Relaxed structures from a DFT study of the asymmetric 45.0° tilt grain boundary about [110], (-2 2 7)/(-5 5 3) in CsCl-type NiAl

They can include metastable forms and reference structures, such as a clean host or a free molecule. Learned potentials proposed many of the starting structures, and made any amorphous part.

A form of the boundary (127 Al and 127 Ni atoms), relaxed in r2SCAN:
254
Lattice="4.05 0 -0.0015 2.025 15.4213 0.0062 0.0037 -3.4611 48.4694" pbc="T T T"
Ni 2.025 0 0
Al 2.025 11.092 0.19
Ni 4.05 6.763 0.379
Al 2.024 2.43 0.567
Ni 2.025 13.525 0.755
Al 4.049 9.195 0.943
Ni 2.024 4.862 1.132
Al 4.049 0.534 1.322
Ni 4.049 11.624 1.504
Al 2.024 7.298 1.696
Ni 4.048 2.962 1.88
Al 4.048 14.057 2.077
Ni 2.023 9.729 2.265
Al 4.049 5.397 2.45
Ni 2.024 1.069 2.648
Al 2.023 12.159 2.833
Ni 4.048 7.831 3.014
Al 2.023 3.499 3.212
Ni 2.022 14.589 3.393
Al 4.047 10.268 3.588
Ni 2.023 5.933 3.763
Al 4.048 1.607 3.964
Ni 4.047 12.696 4.151
Al 2.022 8.372 4.336
Ni 4.047 4.048 4.528
Al 2.021 -0.297 4.721
Ni 2.021 10.804 4.922
Al 4.047 6.476 5.094
Ni 2.022 2.14 5.299
Al 2.021 13.235 5.482
Ni 4.047 8.902 5.656
Al 2.021 4.583 5.852
Ni 4.046 0.238 6.035
Al 4.046 11.344 6.239
Ni 2.021 7.028 6.407
Al 4.046 2.68 6.589
Ni 4.045 13.778 6.82
Al 2.021 9.45 6.988
Ni 4.045 5.146 7.184
Al 2.02 0.764 7.363
Ni 2.02 11.88 7.564
Al 4.045 7.574 7.754
Ni 2.02 3.181 7.911
Al 2.019 14.299 8.136
Ni 4.045 9.984 8.323
Al 2.019 5.665 8.48
Ni 4.044 1.301 8.664
Al 4.044 12.422 8.903
Ni 2.019 8.152 9.102
Al 4.044 3.698 9.181
Ni 2.018 -0.575 9.475
Al 2.019 10.58 9.609
Ni 4.043 6.203 9.786
Al 2.018 1.83 10.024
Ni 2.018 12.934 10.225
Ni 2.019 4.179 10.44
Al 4.044 8.638 10.493
Al 4.043 -0.046 10.775
Al 2.018 6.722 11.115
Ni 4.043 11.167 11.09
Ni 4.043 2.334 11.426
Al 4.045 4.699 11.629
Ni 2.018 9.518 11.65
Al 4.044 13.588 11.594
Ni 2.018 0.509 12.037
Ni 4.042 6.843 12.398
Al 2.017 11.906 12.436
Al 2.017 2.97 12.858
Al 4.042 9.232 13.204
Ni 2.017 7.86 13.293
Al 4.042 -0.325 13.513
Ni 4.041 4.295 13.837
Al 2.016 5.648 13.994
Ni 2.016 10.289 14.14
Ni 2.016 0.959 14.4
Al 4.041 11.686 14.397
Al 4.041 2.193 14.828
Ni 4.041 6.995 14.816
Ni 2.016 12.899 14.944
Ni 2.016 3.556 15.388
Al 2.016 8.271 15.5
Al 4.041 14.228 15.466
Ni 4.041 9.611 15.806
Ni 4.041 0.069 16.019
Al 4.041 4.887 16.091
Al 2.016 10.891 16.439
Ni 2.016 6.14 16.578
Al 2.016 1.44 16.723
Ni 4.041 12.201 16.859
Al 4.041 7.487 17.207
Ni 4.041 2.761 17.279
Al 2.016 13.471 17.434
Ni 2.017 8.821 17.814
Al 2.016 4.05 17.873
Ni 2.017 -0.659 17.963
Al 4.042 10.108 18.27
Al 4.042 0.633 18.543
Ni 4.043 5.373 18.487
Ni 2.017 11.402 18.845
Al 2.017 6.675 19.027
Ni 2.018 1.936 19.149
Al 4.042 12.693 19.335
Ni 4.042 7.993 19.614
Al 4.042 3.246 19.722
Ni 6.068 13.965 19.903
Al 2.017 9.303 20.181
Ni 2.017 4.556 20.311
Al 2.018 -0.152 20.436
Ni 4.043 10.608 20.713
Al 4.042 5.88 20.888
Ni 4.043 1.136 21.005
Al 2.018 11.902 21.259
Ni 2.017 7.19 21.456
Al 2.018 2.456 21.584
Ni 4.043 13.196 21.789
Al 4.042 8.505 22.03
Ni 4.042 3.772 22.153
Al 4.042 -0.932 22.346
Ni 2.018 9.82 22.587
Al 2.017 5.08 22.737
Ni 2.018 0.366 22.879
Al 4.043 11.11 23.146
Ni 4.042 6.399 23.306
Al 4.042 1.666 23.45
Ni 2.018 12.412 23.688
Al 2.018 7.704 23.884
Ni 2.018 2.972 24.013
Al 2.018 -1.72 24.235
Ni 4.043 9.01 24.458
Al 4.043 4.278 24.587
Ni 4.043 -0.431 24.783
Al 2.018 10.316 25.021
Ni 2.018 5.583 25.165
Al 2.018 0.872 25.325
Ni 4.043 11.616 25.592
Al 4.043 6.902 25.734
Ni 4.043 2.162 25.884
Al 2.018 12.914 26.125
Ni 2.018 8.21 26.318
Al 2.018 3.477 26.441
Ni 2.018 -1.214 26.682
Al 4.043 9.526 26.887
Ni 4.043 4.792 27.015
Al 4.043 0.08 27.212
Ni 2.018 10.846 27.466
Al 2.018 6.102 27.583
Ni 2.018 1.374 27.758
Al 4.043 12.134 28.035
Ni 4.043 7.426 28.16
Al 4.043 2.679 28.289
Ni 4.043 -1.983 28.567
Al 2.018 8.736 28.749
Ni 2.018 3.989 28.857
Al 2.018 -0.711 29.136
Ni 4.043 10.046 29.321
Al 4.043 5.307 29.444
Ni 4.043 0.58 29.626
Al 2.019 11.349 29.927
Ni 2.018 6.609 29.984
Al 2.019 1.874 30.201
Ni 4.044 12.641 30.508
Al 4.044 7.932 30.598
Ni 4.044 3.161 30.657
Al 4.044 -1.489 31.037
Ni 2.019 9.221 31.192
Al 2.02 4.495 31.264
Ni 2.019 -0.219 31.612
Al 4.044 10.542 31.748
Ni 4.045 5.842 31.893
Al 4.044 1.091 32.032
Al 2.019 7.095 32.38
Ni 2.019 11.913 32.452
Ni 2.019 2.371 32.665
Al 2.019 -2.246 33.005
Al 4.044 3.711 32.971
Ni 4.044 8.426 33.083
Ni 4.044 -0.917 33.527
Al 2.019 9.789 33.643
Ni 2.019 4.987 33.655
Al 2.019 0.296 34.074
Ni 4.044 11.023 34.071
Ni 4.044 1.693 34.331
Al 4.045 6.334 34.477
Ni 2.02 7.687 34.634
Al 2.019 12.307 34.958
Ni 4.044 4.122 35.178
Al 2.019 2.75 35.267
Al 4.044 9.012 35.613
Al 4.043 0.076 36.035
Ni 2.019 5.139 36.073
Ni 4.043 11.473 36.434
Ni 4.042 2.464 36.821
Al 2.016 7.283 36.841
Al 2.017 -1.606 36.877
Ni 2.018 9.648 37.045
Ni 2.018 0.815 37.381
Al 4.043 5.26 37.356
Al 2.017 12.028 37.696
Al 2.017 3.344 37.978
Ni 4.042 7.803 38.031
Ni 4.042 -0.952 38.246
Al 4.042 10.152 38.447
Ni 2.017 5.779 38.685
Al 4.042 1.402 38.862
Ni 4.042 12.557 38.996
Al 2.017 8.284 39.29
Ni 4.042 3.83 39.369
Al 2.017 -0.44 39.568
Ni 2.017 10.681 39.807
Al 4.041 6.317 39.991
Ni 2.016 1.998 40.147
Al 4.041 -2.317 40.335
Ni 4.041 8.801 40.56
Al 2.016 4.408 40.717
Ni 4.041 0.102 40.907
Al 4.041 11.217 41.107
Ni 2.015 6.836 41.287
Al 4.04 2.532 41.483
Ni 2.016 -1.796 41.651
Al 2.015 9.302 41.882
Ni 4.039 4.954 42.064
Al 2.015 0.638 42.232
Ni 2.015 11.744 42.435
Al 4.039 7.399 42.619
Ni 2.014 3.08 42.815
Al 4.04 -1.253 42.989
Ni 4.039 9.842 43.172
Al 2.014 5.506 43.377
Ni 4.039 1.178 43.549
Al 4.039 12.279 43.75
Ni 2.013 7.934 43.943
Al 4.038 3.61 44.135
Ni 2.014 -0.714 44.32
Al 2.013 10.375 44.506
Ni 4.038 6.049 44.708
Al 2.013 1.714 44.883
Ni 4.038 -2.607 45.078
Al 4.038 8.483 45.259
Ni 2.012 4.151 45.457
Al 4.038 -0.177 45.637
Ni 4.037 10.913 45.823
Al 2.012 6.585 46.02
Ni 4.037 2.253 46.205
Al 2.012 -2.075 46.394
Ni 2.012 9.02 46.591
Al 4.037 4.684 46.775
Ni 2.012 0.358 46.967
Al 2.011 11.448 47.149
Ni 4.036 7.12 47.339
Al 2.011 2.787 47.528
Ni 4.036 -1.543 47.716
Al 4.036 9.552 47.904
Ni 2.011 5.219 48.092
Al 4.036 0.89 48.281

A form of the boundary (131 Al and 131 Ni atoms), relaxed in r2SCAN:
262
Lattice="4.05 0 -0.0015 2.025 15.4213 0.0086 -2.0194 1.6611 49.9835" pbc="T T T"
Al 0 0 0
Ni 4.05 11.097 0.191
Al 2.025 6.761 0.375
Ni 4.049 2.425 0.561
Al 4.05 13.53 0.758
Ni 2.024 9.196 0.93
Al 4.049 4.857 1.127
Ni 2.024 0.532 1.332
Al 2.024 11.629 1.514
Ni 4.049 7.298 1.688
Al 2.024 2.957 1.886
Ni 2.024 14.051 2.087
Al 4.049 9.736 2.264
Ni 2.023 5.396 2.433
Al 4.048 1.061 2.653
Ni 4.049 12.158 2.835
Al 2.023 7.846 3.005
Ni 4.048 3.502 3.196
Al 4.048 14.587 3.413
Ni 2.023 10.277 3.586
Al 4.048 5.942 3.75
Ni 2.023 1.604 3.982
Al 2.023 12.688 4.183
Ni 4.048 8.381 4.326
Al 2.022 4.046 4.51
Ni 2.023 15.103 4.74
Al 4.047 10.812 4.937
Ni 2.022 6.491 5.059
Al 4.047 2.132 5.279
Ni 4.047 13.232 5.505
Al 2.022 8.939 5.654
Ni 4.047 4.604 5.822
Al 2.022 0.23 6.05
Ni 2.021 11.362 6.311
Al 4.046 7.037 6.372
Ni 2.021 2.679 6.574
Al 2.021 13.767 6.866
Ni 4.046 9.445 7.016
Al 2.021 5.117 7.13
Ni -0.004 0.743 7.377
Al 4.045 11.878 7.622
Ni 2.021 7.573 7.695
Al 4.046 3.215 7.864
Ni 4.046 14.356 8.2
Ni 4.045 5.709 8.401
Al 2.02 9.957 8.354
Al 2.021 1.36 8.615
Ni 2.019 12.409 8.954
Al 4.045 8.079 9.065
Ni 2.021 3.69 9.188
Al 2.021 14.886 9.616
Al 2.02 6.184 9.743
Ni 4.044 10.408 9.689
Ni -0.005 1.972 10.027
Al 4.044 12.921 10.241
Al 4.046 4.382 10.341
Ni 2.019 8.533 10.512
Ni 2.021 0.567 10.773
Ni 4.045 6.736 11.033
Al 2.02 10.889 10.998
Ni 2.019 13.122 11.491
Al 2.02 3.047 11.618
Al 4.044 9.143 11.882
Ni 4.043 14.215 12.314
Al 2.019 15.596 12.293
Al 2.019 6.091 12.55
Ni 4.044 4.719 12.579
Al 4.045 11.958 12.999
Ni 2.019 1.245 13.22
Ni 4.044 7.263 13.469
Al -0.006 2.592 13.619
Al 2.019 8.624 13.784
Ni 2.02 13.405 13.857
Ni 2.02 3.907 14.081
Ni 4.044 9.863 14.372
Al 4.044 14.633 14.54
Al 4.044 5.207 14.827
Ni -0.006 0.539 14.927
Al 2.019 11.202 14.929
Ni 2.019 6.527 15.139
Al 2.019 1.854 15.534
Ni 4.044 12.433 15.518
Al 4.043 7.814 15.805
Ni -0.007 3.123 16.068
Al 2.018 13.812 16.233
Ni 2.018 9.136 16.257
Al 2.018 4.442 16.582
Al 4.043 10.402 16.872
Ni 4.044 15.183 16.861
Ni -0.008 5.738 17.183
Al -0.007 1.032 17.37
Ni 2.018 11.701 17.442
Al 2.018 7.039 17.647
Ni 2.018 2.344 17.948
Al 4.043 13.007 18.024
Ni 4.043 8.325 18.23
Al -0.006 3.641 18.479
Ni 2.019 14.328 18.638
Al 2.018 9.619 18.758
Ni 2.019 4.942 19.023
Al 4.044 15.644 19.238
Ni 4.044 10.905 19.337
Al -0.006 6.245 19.578
Ni -0.006 1.539 19.793
Al 2.019 12.219 19.896
Ni 2.019 7.538 20.116
Al 2.019 2.847 20.353
Ni 4.044 13.516 20.475
Al 4.044 8.834 20.666
Ni -0.006 4.15 20.9
Al 2.019 14.841 21.064
Ni 2.019 10.132 21.218
Al 2.019 5.451 21.453
Ni 2.019 0.743 21.642
Al 4.043 11.433 21.781
Ni -0.007 6.752 22.002
Al -0.007 2.047 22.212
Ni 2.018 12.736 22.339
Al 2.018 8.048 22.555
Ni 2.018 3.36 22.774
Al 4.043 14.047 22.913
Ni 4.044 9.349 23.101
Al -0.007 4.657 23.331
Ni 2.018 15.356 23.488
Al 2.018 10.646 23.663
Ni 2.018 5.959 23.881
Al 2.018 1.247 24.066
Ni 4.043 11.947 24.214
Al -0.007 7.258 24.44
Ni -0.007 2.558 24.639
Al 2.018 13.25 24.779
Ni 2.018 8.556 24.991
Al 2.018 3.862 25.203
Ni 4.044 14.555 25.342
Al 4.043 9.855 25.542
Ni -0.007 5.166 25.767
Al 2.018 15.866 25.916
Ni 2.018 11.154 26.1
Al 2.018 6.467 26.319
Ni 2.018 1.756 26.493
Al 4.043 12.455 26.65
Ni -0.007 7.764 26.881
Al -0.007 3.065 27.068
Ni 2.018 13.753 27.207
Al 2.018 9.064 27.427
Ni 2.018 4.377 27.643
Al 4.043 15.066 27.769
Ni 4.043 10.36 27.979
Al -0.007 5.679 28.201
Ni -0.007 0.948 28.331
Al 2.018 11.662 28.529
Ni 2.018 6.981 28.764
Al 2.018 2.272 28.918
Ni 4.042 12.963 29.082
Al -0.007 8.278 29.316
Ni -0.008 3.597 29.507
Al 2.017 14.265 29.628
Ni 2.017 9.575 29.865
Al 2.018 4.894 30.086
Ni 4.042 15.574 30.189
Al 4.043 10.868 30.404
Ni -0.007 6.208 30.645
Al -0.007 1.468 30.744
Ni 2.018 12.171 30.958
Al 2.018 7.494 31.224
Ni 2.018 2.785 31.344
Al 4.043 13.471 31.503
Ni -0.007 8.788 31.752
Al -0.007 4.106 31.958
Ni 2.018 14.768 32.034
Al 2.019 10.073 32.334
Ni 2.018 5.412 32.539
Al 4.043 16.081 32.612
Ni 4.044 11.374 32.799
Ni -0.007 1.93 33.121
Al -0.007 6.711 33.109
Al 2.019 12.671 33.399
Al 2.018 3.3 33.748
Ni 2.018 7.977 33.724
Ni 4.043 13.989 33.914
Al -0.007 9.299 34.177
Al 2.018 15.258 34.448
Ni -0.007 4.68 34.464
Ni 2.018 10.586 34.842
Al 2.017 5.91 35.053
Ni 4.042 16.574 35.054
Al -0.008 11.906 35.155
Al -0.008 2.479 35.441
Ni -0.007 7.25 35.61
Ni 2.017 13.206 35.901
Ni 2.017 3.708 36.125
Al 2.018 8.488 36.198
Al 4.042 14.52 36.363
Ni -0.008 9.849 36.513
Ni 2.018 15.868 36.762
Al -0.008 5.155 36.982
Al 2.017 11.021 37.432
Ni -0.008 12.394 37.403
Al 2.018 1.517 37.689
Ni -0.007 2.897 37.668
Al -0.008 7.97 38.1
Al 2.016 14.065 38.363
Ni 2.018 3.991 38.491
Ni -0.008 10.377 38.948
Al 2.017 6.224 38.984
Ni 2.016 16.546 39.209
Ni 2.017 8.579 39.47
Al -0.009 12.731 39.64
Al -0.008 4.192 39.741
Ni 4.041 15.14 39.955
Al 2.016 10.929 40.239
Ni -0.008 6.705 40.292
Al 2.016 2.227 40.365
Ni 2.016 13.423 40.794
Al -0.008 9.034 40.917
Ni 2.017 4.704 41.028
Al 2.016 15.753 41.366
Al 2.016 7.156 41.628
Ni -0.009 11.404 41.581
Ni -0.009 2.757 41.781
Al -0.01 13.897 42.118
Ni 2.016 9.539 42.287
Al -0.009 5.235 42.36
Ni 4.04 16.37 42.605
Al 2.015 11.996 42.852
Ni -0.009 7.668 42.966
Al 2.015 3.346 43.116
Ni 2.015 14.433 43.408
Al -0.01 10.075 43.61
Ni 2.015 5.751 43.671
Al -0.01 1.461 43.923
Ni -0.01 12.508 44.16
Al 2.015 8.174 44.327
Ni -0.01 3.88 44.477
Al -0.011 14.98 44.703
Ni 2.014 10.621 44.922
Al -0.011 6.3 45.045
Ni 2.014 2.01 45.242
Al 2.014 13.067 45.472
Ni -0.011 8.732 45.656
Al 2.014 4.424 45.799
Ni 2.014 15.509 46
Al -0.011 11.171 46.232
Ni 2.013 6.836 46.396
Al -0.012 2.526 46.569
Ni -0.011 13.611 46.785
Al 2.013 9.267 46.977
Ni -0.012 4.955 47.147
Al 4.038 16.051 47.327
Ni 2.013 11.717 47.549
Al -0.012 7.377 47.718
Ni 2.012 3.062 47.895
Al 2.013 14.155 48.096
Ni -0.013 9.815 48.294
Al 2.012 5.484 48.468
Ni 2.012 16.581 48.65
Al -0.013 12.256 48.855
Ni 2.012 7.916 49.052
Al -0.014 3.583 49.223
Ni -0.013 14.688 49.42
Al 2.012 10.352 49.607
Ni -0.014 6.015 49.791

A form of the boundary (133 Al and 133 Ni atoms), relaxed in r2SCAN:
266
Lattice="4.05 0 -0.0018 2.025 15.4213 -0.0063 0.0105 -1.9181 50.7477" pbc="T T T"
Al 0 0 0
Ni 4.05 11.091 0.192
Al 2.025 6.763 0.379
Ni 4.05 2.434 0.56
Al 4.049 13.527 0.751
Ni 2.025 9.192 0.947
Al 4.049 4.87 1.135
Ni 2.025 0.542 1.322
Al 2.024 11.623 1.505
Ni 4.049 7.296 1.709
Al 2.024 2.972 1.891
Ni 2.024 14.06 2.065
Al 4.049 9.723 2.271
Ni 2.023 5.401 2.465
Al 4.049 1.08 2.642
Ni 4.048 12.162 2.819
Al 2.023 7.83 3.03
Ni 4.049 3.506 3.204
Al 4.048 14.611 3.382
Ni 2.024 10.274 3.58
Al 4.048 5.929 3.79
Ni 2.023 1.617 3.977
Al 2.023 12.71 4.137
Ni 4.047 8.356 4.369
Al 2.023 4.047 4.543
Ni 2.022 15.135 4.708
Al 4.047 10.795 4.903
Ni 2.022 6.457 5.117
Al 4.048 2.156 5.297
Ni 4.048 13.267 5.431
Al 2.022 8.899 5.644
Ni 4.046 4.582 5.896
Al 2.022 0.26 6.042
Ni 2.022 11.377 6.196
Al 4.046 6.977 6.454
Ni 2.022 2.707 6.611
Al 2.022 13.804 6.809
Ni 4.046 9.365 6.991
Al 2.021 5.108 7.236
Ni 4.046 0.8 7.372
Al 4.046 11.92 7.459
Ni 2.02 7.518 7.719
Al 4.046 3.255 7.98
Al 2.021 9.922 8.186
Ni 4.046 14.378 8.154
Al 2.021 1.404 8.631
Ni 4.044 5.685 8.604
Ni 2.021 12.361 8.852
Al 4.044 8.124 9.238
Ni 2.021 3.736 9.341
Ni 4.046 10.518 9.388
Al 2.021 14.835 9.555
Al 2.019 6.217 9.877
Ni 4.045 1.987 10.104
Al 4.046 12.852 10.087
Ni 2.021 0.371 10.679
Al 2.021 10.743 10.673
Al 4.045 4.344 10.787
Ni 4.044 6.656 11.147
Ni 2.019 8.206 11.41
Ni 2.02 13.02 11.466
Al 2.02 2.713 11.591
Al 4.044 9.323 11.973
Al 4.046 0.482 12.141
Al 4.045 14.178 12.273
Al 2.019 5.907 12.607
Ni 2.019 10.549 12.926
Ni 4.044 2.716 13.082
Ni 2.02 1.048 13.245
Al 4.044 11.853 13.22
Ni 4.044 7.234 13.439
Al 2.019 8.445 13.93
Ni 2.02 13.314 13.867
Ni 2.019 3.731 14.04
Al 4.044 5.001 14.423
Ni 4.044 9.799 14.533
Al 4.045 14.557 14.719
Ni 4.045 0.507 14.792
Ni 2.019 6.306 15.105
Al 2.019 11.168 15.189
Al 2.02 1.725 15.492
Ni 4.044 12.411 15.728
Ni 4.045 3.007 15.841
Al 4.043 7.661 15.79
Al 2.019 13.768 16.301
Ni 2.019 9.002 16.352
Al 2.019 4.279 16.478
Ni 2.018 -0.344 16.989
Ni 4.043 5.561 17.006
Al 4.044 10.298 16.975
Al 4.043 0.949 17.311
Al 2.018 6.871 17.612
Ni 2.019 11.633 17.576
Ni 2.018 2.221 17.909
Al 4.043 12.929 18.136
Ni 4.044 8.182 18.219
Al 4.043 3.514 18.376
Ni 2.019 14.261 18.709
Al 2.018 9.493 18.802
Ni 2.018 4.783 18.953
Al 2.018 0.146 19.299
Ni 4.043 10.812 19.397
Al 4.044 6.091 19.499
Ni 4.043 1.449 19.78
Al 2.018 12.129 19.977
Ni 2.019 7.384 20.078
Al 2.019 2.737 20.33
Ni 4.044 13.438 20.543
Al 4.044 8.701 20.661
Ni 4.044 4.026 20.861
Al 4.044 -0.664 21.113
Ni 2.019 10.013 21.24
Al 2.019 5.319 21.414
Ni 2.02 0.649 21.68
Al 4.044 11.322 21.822
Ni 4.044 6.615 21.962
Al 4.044 1.946 22.212
Ni 2.02 12.64 22.389
Al 2.019 7.915 22.537
Ni 2.019 3.246 22.765
Al 4.044 13.947 22.958
Ni 4.044 9.217 23.105
Al 4.044 4.541 23.314
Ni 4.044 -0.161 23.521
Al 2.019 10.526 23.673
Ni 2.019 5.835 23.865
Al 2.019 1.147 24.087
Ni 4.044 11.832 24.244
Al 4.044 7.132 24.427
Ni 4.044 2.452 24.645
Al 2.019 13.143 24.807
Ni 2.019 8.431 24.98
Al 2.019 3.755 25.201
Ni 4.044 14.453 25.367
Al 4.067 9.748 25.538
Ni 4.067 5.073 25.76
Al 4.067 0.36 25.932
Ni 2.042 11.051 26.094
Al 2.042 6.371 26.312
Ni 2.042 1.671 26.496
Al 4.067 12.357 26.653
Ni 4.067 7.668 26.874
Al 4.067 2.977 27.066
Ni 2.042 13.664 27.219
Al 2.042 8.962 27.426
Ni 2.041 4.286 27.635
Al 2.042 -0.444 27.781
Ni 4.067 10.257 27.975
Al 4.067 5.588 28.203
Ni 4.066 0.863 28.351
Al 2.041 11.557 28.528
Ni 2.041 6.888 28.777
Al 2.041 2.181 28.918
Ni 4.066 12.855 29.06
Al 4.066 8.184 29.325
Ni 4.066 3.49 29.499
Al 2.041 14.167 29.627
Ni 2.041 9.477 29.879
Al 2.042 4.802 30.078
Ni 2.041 0.065 30.197
Al 4.067 10.766 30.41
Ni 4.066 6.119 30.661
Al 4.067 1.375 30.763
Ni 2.042 12.054 30.96
Al 2.042 7.412 31.241
Ni 2.042 2.691 31.343
Al 4.067 13.357 31.44
Ni 4.067 8.72 31.787
Al 4.067 4.01 31.937
Ni 4.067 -0.758 32.03
Al 2.042 9.99 32.363
Ni 2.042 5.321 32.52
Al 2.042 0.575 32.604
Ni 4.068 11.282 32.831
Al 4.067 6.632 33.128
Ni 4.067 1.87 33.163
Al 2.043 12.554 33.429
Ni 2.042 7.942 33.734
Al 2.042 3.205 33.765
Ni 4.067 13.847 33.75
Al 4.067 9.224 34.262
Al 4.066 -0.265 34.438
Ni 4.067 4.501 34.388
Al 2.042 5.842 34.95
Ni 2.041 10.496 34.898
Ni 2.041 1.092 35.012
Al 4.066 11.779 35.248
Al 4.067 2.335 35.551
Ni 4.067 7.198 35.635
Ni 2.04 12.996 35.948
Al 2.041 -1.054 36.021
Ni 2.041 3.704 36.207
Al 2.042 8.502 36.317
Ni 4.067 9.772 36.699
Al 4.067 5.058 36.81
Ni 4.066 0.189 36.873
Ni 2.042 6.269 37.301
Al 2.041 1.65 37.52
Ni 4.065 12.455 37.495
Ni 2.041 10.787 37.657
Ni 4.067 2.954 37.813
Al 4.067 7.596 38.133
Al 2.04 -0.675 38.466
Al 2.04 13.022 38.599
Al 2.041 4.18 38.766
Al 4.066 10.79 39.148
Ni 4.065 0.483 39.273
Ni 4.066 5.297 39.329
Ni 2.041 6.847 39.592
Al 2.04 9.159 39.953
Al 4.065 2.76 40.066
Ni 4.064 13.132 40.061
Ni 2.04 11.516 40.635
Al 2.04 0.652 40.653
Al 4.066 7.286 40.863
Al 4.064 -1.332 41.184
Ni 2.04 2.985 41.352
Ni 4.065 9.767 41.399
Al 2.041 5.379 41.501
Ni 4.064 1.142 41.887
Ni 2.041 7.818 42.135
Al 4.064 12.099 42.108
Ni 2.039 -0.875 42.585
Al 4.065 3.582 42.553
Al 2.039 10.248 42.759
Ni 4.065 5.986 43.02
Al 2.039 1.584 43.281
Ni 2.039 12.704 43.367
Al 4.065 8.395 43.504
Ni 2.039 4.138 43.748
Al 4.064 -0.301 43.93
Ni 4.064 10.796 44.129
Al 2.04 6.526 44.286
Ni 4.064 2.126 44.543
Al 4.064 13.243 44.698
Ni 2.039 8.921 44.844
Al 4.064 4.604 45.096
Ni 2.038 0.236 45.308
Al 2.038 11.348 45.443
Ni 4.064 7.047 45.623
Al 2.038 2.708 45.837
Ni 4.063 -1.632 46.031
Al 4.063 9.456 46.196
Ni 2.038 5.147 46.37
Al 4.063 0.794 46.603
Ni 4.062 11.886 46.762
Al 2.038 7.575 46.95
Ni 4.062 3.229 47.16
Al 2.037 -1.108 47.358
Ni 2.037 9.997 47.536
Al 4.062 5.673 47.71
Ni 2.038 1.341 47.92
Al 2.037 12.423 48.097
Ni 4.062 8.102 48.275
Al 2.037 3.781 48.468
Ni 4.061 -0.557 48.674
Al 4.061 10.531 48.849
Ni 2.036 6.207 49.031
Al 4.061 1.881 49.235
Ni 4.061 12.961 49.418
Al 2.036 8.634 49.605
Ni 4.061 4.312 49.792
Al 2.036 -0.024 49.989
Ni 2.036 11.069 50.18
Al 4.061 6.74 50.36
Ni 2.035 2.412 50.548
